Relaxed structures: Fm-3m NaI(110) on Immm Sr2PdO3(001)

3 cells of NaI(110) on 6 of Sr2PdO3(001), with [1-1-2] along [010]; the film is strained by +2.2% and −4.5% in the plane and +1.3% along its normal. The learned potential PET-MAD placed the film on the substrate, for up to three pairs of terminations. DFT then relaxed up to 6 Å on each side of the interface, with the rest of the substrate held and the rest of the film rigid, and the same atoms of each slab alone.

The interface (24 I, 24 Na, 72 O, 24 Pd and 48 Sr atoms), relaxed in r2SCAN+rVV10:
192
Lattice="0 7.9849 0 -10.5551 0 0 0 0 56" pbc="T T F"
O -8.794 1.996 6.97
O -5.276 1.996 6.97
O -1.757 1.996 6.97
O -8.794 5.989 6.97
O -5.276 5.989 6.97
O -1.757 5.989 6.97
Sr -7.04 3.991 7.109
Sr -3.522 3.991 7.109
Sr -0.003 3.991 7.109
Sr -7.04 7.983 7.109
Sr -3.522 7.983 7.109
Sr -0.003 7.983 7.109
O -8.802 3.991 8.926
O -5.284 3.991 8.926
O -1.766 3.991 8.926
O -8.802 7.984 8.926
O -5.284 7.984 8.926
O -1.766 7.984 8.926
Pd -8.794 1.994 9.008
Pd -5.275 1.994 9.008
Pd -1.757 1.994 9.008
Pd -8.794 5.987 9.008
Pd -5.275 5.987 9.008
Pd -1.757 5.987 9.008
Sr -7.039 0 10.872
Sr -3.521 0 10.872
Sr -0.003 0 10.872
Sr -7.039 3.992 10.872
Sr -3.521 3.992 10.872
Sr -0.003 3.992 10.872
O -8.795 1.995 11.056
O -5.276 1.995 11.056
O -1.758 1.995 11.056
O -8.795 5.987 11.056
O -5.276 5.987 11.056
O -1.758 5.987 11.056
O -7.037 0 13.336
O -3.518 0 13.336
O 0 0 13.336
O -7.037 3.992 13.336
O -3.518 3.992 13.336
O 0 3.992 13.336
Sr -8.796 1.996 13.505
Sr -5.277 1.996 13.505
Sr -1.759 1.996 13.505
Sr -8.796 5.989 13.505
Sr -5.277 5.989 13.505
Sr -1.759 5.989 13.505
Pd -7.037 0 15.385
Pd -3.518 0 15.385
Pd 0 0 15.385
O -7.037 1.996 15.385
O -3.518 1.996 15.385
O 0 1.996 15.385
Pd -7.037 3.992 15.385
Pd -3.518 3.992 15.385
Pd 0 3.992 15.385
O -7.037 5.989 15.385
O -3.518 5.989 15.385
O 0 5.989 15.385
Sr -8.796 1.996 17.264
Sr -5.277 1.996 17.264
Sr -1.759 1.996 17.264
Sr -8.796 5.989 17.264
Sr -5.277 5.989 17.264
Sr -1.759 5.989 17.264
O -7.037 0 17.434
O -3.518 0 17.434
O 0 0 17.434
O -7.037 3.992 17.434
O -3.518 3.992 17.434
O 0 3.992 17.434
O -8.796 1.996 19.725
O -5.277 1.996 19.725
O -1.759 1.996 19.725
O -8.796 5.989 19.725
O -5.277 5.989 19.725
O -1.759 5.989 19.725
Sr -7.037 0 19.895
Sr -3.518 0 19.895
Sr 0 0 19.895
Sr -7.037 3.993 19.895
Sr -3.518 3.993 19.895
Sr 0 3.993 19.895
O -8.796 0 21.774
O -5.277 0 21.774
O -1.759 0 21.774
Pd -8.796 1.996 21.774
Pd -5.277 1.996 21.774
Pd -1.759 1.996 21.774
O -8.796 3.992 21.774
O -5.277 3.992 21.774
O -1.759 3.992 21.774
Pd -8.796 5.989 21.774
Pd -5.277 5.989 21.774
Pd -1.759 5.989 21.774
Sr -7.037 0 23.654
Sr -3.518 0 23.654
Sr 0 0 23.654
Sr -7.037 3.992 23.654
Sr -3.518 3.992 23.654
Sr 0 3.992 23.654
O -8.796 1.996 23.823
O -5.277 1.996 23.823
O -1.759 1.996 23.823
O -8.796 5.989 23.823
O -5.277 5.989 23.823
O -1.759 5.989 23.823
O -7.061 0.009 26.078
O -3.545 3.993 26.098
O -0.015 3.978 26.076
O -3.534 7.969 26.073
O -0.023 0.003 26.156
O -7.06 3.988 26.169
Sr -8.777 1.998 26.289
Sr -5.258 1.982 26.278
Sr -1.736 1.998 26.267
Sr -8.769 5.987 26.274
Sr -5.256 5.996 26.282
Sr -1.749 5.972 26.277
Pd -7.107 0.007 28.142
Pd -0.036 3.983 28.137
Pd -3.529 7.977 28.13
O -10.45 1.98 28.221
O -6.909 2.008 28.216
O -3.384 1.983 28.167
Pd -7.069 4.006 28.225
Pd -3.588 3.966 28.156
O -10.439 5.981 28.167
O -6.916 5.997 28.203
O -3.454 5.97 28.207
Pd -0.06 7.97 28.207
Sr -5.25 1.906 30.046
Sr -1.726 2.03 30.02
Sr -1.768 5.915 30.027
Sr -8.792 6.004 30.013
O -3.498 0.017 30.142
Sr -8.768 2.002 30.061
O -0.016 4 30.141
Sr -5.218 6.062 30.067
O -7.103 7.975 30.142
O -3.58 3.926 30.198
O -7.053 4.053 30.343
O -0.048 7.933 30.321
Na -7.082 4.333 32.645
Na -0.163 7.74 32.688
I -5.341 0.01 33.099
I -1.938 5.135 33.249
I -9.155 2.293 33.305
Na -3.562 2.552 33.451
I -8.88 6.323 35.019
I -5.515 3.801 35.342
Na -7.219 1.002 35.362
I -1.85 1.046 35.404
Na -3.743 6.499 35.352
Na -0.167 3.806 35.462
Na -7.261 5.095 37.613
Na -0.088 7.671 37.582
I -8.953 2.396 37.678
Na -3.686 2.397 37.653
I -1.946 5.086 37.667
I -5.471 7.731 37.67
Na -7.21 1.072 39.939
I -1.932 1.072 39.939
I -5.45 3.733 39.939
Na -0.173 3.733 39.939
I -8.969 6.395 39.939
Na -3.691 6.395 39.939
I -8.969 2.402 42.225
Na -3.691 2.402 42.225
Na -7.21 5.064 42.225
I -1.932 5.064 42.225
I -5.45 7.726 42.225
Na -0.173 7.726 42.225
Na -7.21 1.072 44.511
I -1.932 1.072 44.511
I -5.45 3.733 44.511
Na -0.173 3.733 44.511
I -8.969 6.395 44.511
Na -3.691 6.395 44.511
I -8.969 2.406 46.755
I -1.932 5.068 46.755
I -5.45 7.73 46.755
Na -3.687 2.407 46.886
Na -7.205 5.068 46.886
Na -0.169 7.73 46.886
Na -7.211 1.077 48.862
Na -0.174 3.739 48.862
Na -3.692 6.4 48.862
I -1.933 1.075 49.12
I -5.451 3.737 49.12
I -8.969 6.399 49.12

The strained slab of Fm-3m NaI(110) alone (24 I and 24 Na atoms), relaxed in r2SCAN+rVV10:
48
Lattice="0 7.9849 0 -10.5551 0 0 0 0 30.24" pbc="T T F"
I -8.972 2.37 7.088
I -1.935 5.031 7.088
I -5.453 7.693 7.088
Na -3.696 2.369 7.368
Na -7.215 5.031 7.368
Na -0.178 7.693 7.368
Na -7.21 1.038 9.314
Na -0.173 3.699 9.314
Na -3.692 6.361 9.314
I -1.934 1.039 9.477
I -5.452 3.701 9.477
I -8.971 6.363 9.477
I -8.97 2.367 11.684
Na -3.694 2.366 11.741
Na -7.212 5.027 11.741
I -1.934 5.029 11.684
I -5.452 7.69 11.684
Na -0.175 7.689 11.741
Na -7.21 1.034 13.97
I -1.932 1.034 13.97
I -5.451 3.696 13.97
Na -0.173 3.696 13.97
I -8.969 6.358 13.97
Na -3.692 6.358 13.97
I -8.969 2.365 16.256
Na -3.692 2.365 16.256
Na -7.21 5.027 16.256
I -1.932 5.027 16.256
I -5.451 7.688 16.256
Na -0.173 7.688 16.256
Na -7.21 1.034 18.542
I -1.932 1.034 18.542
I -5.451 3.696 18.542
Na -0.173 3.696 18.542
I -8.969 6.358 18.542
Na -3.692 6.358 18.542
I -8.969 2.369 20.786
I -1.932 5.03 20.786
I -5.45 7.692 20.786
Na -3.687 2.369 20.917
Na -7.205 5.031 20.917
Na -0.169 7.692 20.917
Na -7.211 1.04 22.894
Na -0.174 3.701 22.894
Na -3.692 6.363 22.894
I -1.933 1.038 23.152
I -5.451 3.7 23.152
I -8.97 6.361 23.152
